Relaxed structures: Fm-3m Cs2PbCl6(110) on F-43m CuCl(110)

1 cell of Cs2PbCl6(110) on 4 of CuCl(110), with [1-10] along [1-10]; the film is strained by +2.7% and +2.7% in the plane and −1.2% along its normal. The learned potential PET-MAD placed the film on the substrate, for up to three pairs of terminations. DFT then relaxed up to 6 Å on each side of the interface, with the rest of the substrate held and the rest of the film rigid, and the same atoms of each slab alone.

The interface (78 Cl, 10 Cs, 48 Cu and 5 Pb atoms), relaxed in r2SCAN+rVV10:
141
Lattice="7.5365 0 0 0 10.6583 0 0 0 56" pbc="T T F"
Cl 0.012 3.621 7.526
Cl 3.78 3.621 7.526
Cl 0.012 8.95 7.526
Cl 3.78 8.95 7.526
Cu 1.899 2.866 8.592
Cu 5.667 2.866 8.592
Cu 1.899 8.195 8.592
Cu 5.667 8.195 8.592
Cu 0.015 4.483 9.564
Cu 3.783 4.483 9.564
Cu 0.015 9.812 9.564
Cu 3.783 9.812 9.564
Cl 1.891 0.84 9.666
Cl 5.659 0.84 9.666
Cl 1.891 6.169 9.666
Cl 5.659 6.169 9.666
Cu 1.88 2.542 11.133
Cu 5.648 2.542 11.133
Cu 1.88 7.871 11.133
Cu 5.648 7.871 11.133
Cl 3.767 3.783 11.699
Cl 7.536 3.783 11.699
Cl 3.767 9.112 11.699
Cl 7.536 9.112 11.699
Cu 0 0 13.387
Cu 3.768 0 13.387
Cl 1.884 1.332 13.387
Cl 5.652 1.332 13.387
Cu 0 5.329 13.387
Cu 3.768 5.329 13.387
Cl 1.884 6.661 13.387
Cl 5.652 6.661 13.387
Cu 1.884 2.665 15.271
Cu 5.652 2.665 15.271
Cl 0 3.997 15.271
Cl 3.768 3.997 15.271
Cu 1.884 7.994 15.271
Cu 5.652 7.994 15.271
Cl 0 9.326 15.271
Cl 3.768 9.326 15.271
Cu 0 0 17.155
Cu 3.768 0 17.155
Cl 1.884 1.332 17.155
Cl 5.652 1.332 17.155
Cu 0 5.329 17.155
Cu 3.768 5.329 17.155
Cl 1.884 6.661 17.155
Cl 5.652 6.661 17.155
Cu 1.884 2.665 19.04
Cu 5.652 2.665 19.04
Cl 0 3.997 19.04
Cl 3.768 3.997 19.04
Cu 1.884 7.994 19.04
Cu 5.652 7.994 19.04
Cl 0 9.326 19.04
Cl 3.768 9.326 19.04
Cu 0 0 20.924
Cu 3.768 0 20.924
Cl 1.884 1.332 20.924
Cl 5.652 1.332 20.924
Cu 0 5.329 20.924
Cu 3.768 5.329 20.924
Cl 1.884 6.661 20.924
Cl 5.652 6.661 20.924
Cu 1.884 2.665 22.808
Cu 5.652 2.665 22.808
Cl 0 3.997 22.808
Cl 3.768 3.997 22.808
Cu 1.884 7.994 22.808
Cu 5.652 7.994 22.808
Cl 0 9.326 22.808
Cl 3.768 9.326 22.808
Cl 1.918 1.201 24.571
Cl 5.67 1.19 24.564
Cl 1.817 6.632 24.637
Cl 5.658 6.629 24.635
Cu 0.031 10.559 24.814
Cu 7.505 5.331 24.885
Cu 3.735 5.493 24.851
Cu 3.806 0.362 25.592
Cl 7.454 3.608 26.388
Cl 3.662 3.765 26.371
Cu 5.415 2.261 26.59
Cl 0.003 9.204 26.564
Cu 1.938 2.007 26.655
Cl 3.793 9.123 26.676
Cu 7.178 5.521 27.496
Cu 3.438 5.629 27.601
Cu 1.689 8.804 28.002
Cu 5.391 8.866 28.227
Cl 1.528 6.415 28.347
Cl 5.363 6.427 28.357
Cu 0.203 0.164 28.598
Cl 5.72 1.477 28.646
Cl 1.871 1.616 28.793
Cu 4.392 0.086 29.826
Cl 6.908 9.095 29.846
Cl 2.855 9.143 29.875
Cl 4.713 0.519 31.997
Pb 4.81 7.999 32.125
Cl 4.729 5.329 32.175
Cs 0.991 5.572 32.404
Cs 1.006 0.188 32.501
Cl 2.875 8.184 33.901
Cl 6.695 8.18 33.959
Cl 2.76 2.865 34.068
Cl 6.72 2.859 34.062
Cs 4.74 0.148 35.786
Cs 4.74 5.555 35.799
Cl 0.967 0.313 35.924
Pb 0.969 2.872 35.888
Cl 0.97 5.425 35.878
Cl 2.783 2.87 37.646
Cl 6.691 2.878 37.647
Cl 2.923 8.206 37.697
Cl 6.551 8.198 37.697
Cl 4.746 0.089 39.483
Cs 0.967 0.187 39.483
Cs 0.971 5.56 39.485
Cl 4.729 5.658 39.486
Pb 4.737 8.203 39.484
Cl 2.783 2.869 41.322
Cl 6.691 2.877 41.322
Cl 2.923 8.207 41.272
Cl 6.552 8.2 41.271
Cs 4.74 0.231 43.11
Cl 0.96 0.329 43.111
Pb 0.969 2.873 43.11
Cl 0.978 5.418 43.108
Cs 4.736 5.516 43.109
Cl 2.744 2.866 44.94
Cl 6.722 2.879 44.935
Cl 2.951 8.203 44.914
Cl 6.511 8.193 44.919
Cs 0.961 0.004 46.637
Cs 0.971 5.735 46.641
Cl 4.735 0.086 46.7
Cl 4.715 5.653 46.7
Pb 4.728 8.199 46.771
Cl 2.861 8.204 48.456
Cl 6.594 8.191 48.456

The strained slab of Fm-3m Cs2PbCl6(110) alone (30 Cl, 10 Cs and 5 Pb atoms), relaxed in r2SCAN+rVV10:
45
Lattice="7.5365 0 0 0 10.6583 0 0 0 32" pbc="T T F"
Cl 2.843 8.208 7.032
Cl 6.597 8.201 7.034
Pb 4.72 8.204 8.712
Cl 4.724 0.094 8.807
Cl 4.715 5.654 8.806
Cs 0.952 0.003 8.87
Cs 0.96 5.747 8.869
Cl 2.748 2.872 10.555
Cl 6.71 2.882 10.559
Cl 2.939 8.206 10.584
Cl 6.502 8.2 10.583
Cs 4.734 0.221 12.38
Cl 0.955 0.325 12.395
Pb 0.964 2.877 12.375
Cl 0.968 5.428 12.398
Cs 4.731 5.528 12.381
Cl 2.779 2.871 14.16
Cl 6.687 2.879 14.161
Cl 2.919 8.207 14.211
Cl 6.547 8.199 14.211
Cl 4.742 0.09 15.998
Cs 0.963 0.188 15.998
Cs 0.967 5.561 16
Cl 4.725 5.659 16
Pb 4.733 8.204 15.999
Cl 2.779 2.87 17.837
Cl 6.687 2.878 17.837
Cl 2.919 8.208 17.787
Cl 6.548 8.201 17.786
Cs 4.736 0.232 19.625
Cl 0.956 0.33 19.626
Pb 0.965 2.874 19.625
Cl 0.974 5.419 19.623
Cs 4.731 5.517 19.624
Cl 6.718 2.88 21.45
Cl 2.947 8.204 21.429
Cl 6.506 8.194 21.434
Cl 2.74 2.867 21.455
Cs 0.957 0.005 23.152
Cl 4.731 0.086 23.215
Cs 0.967 5.736 23.155
Cl 4.711 5.654 23.215
Pb 4.724 8.2 23.286
Cl 2.857 8.205 24.97
Cl 6.59 8.192 24.971
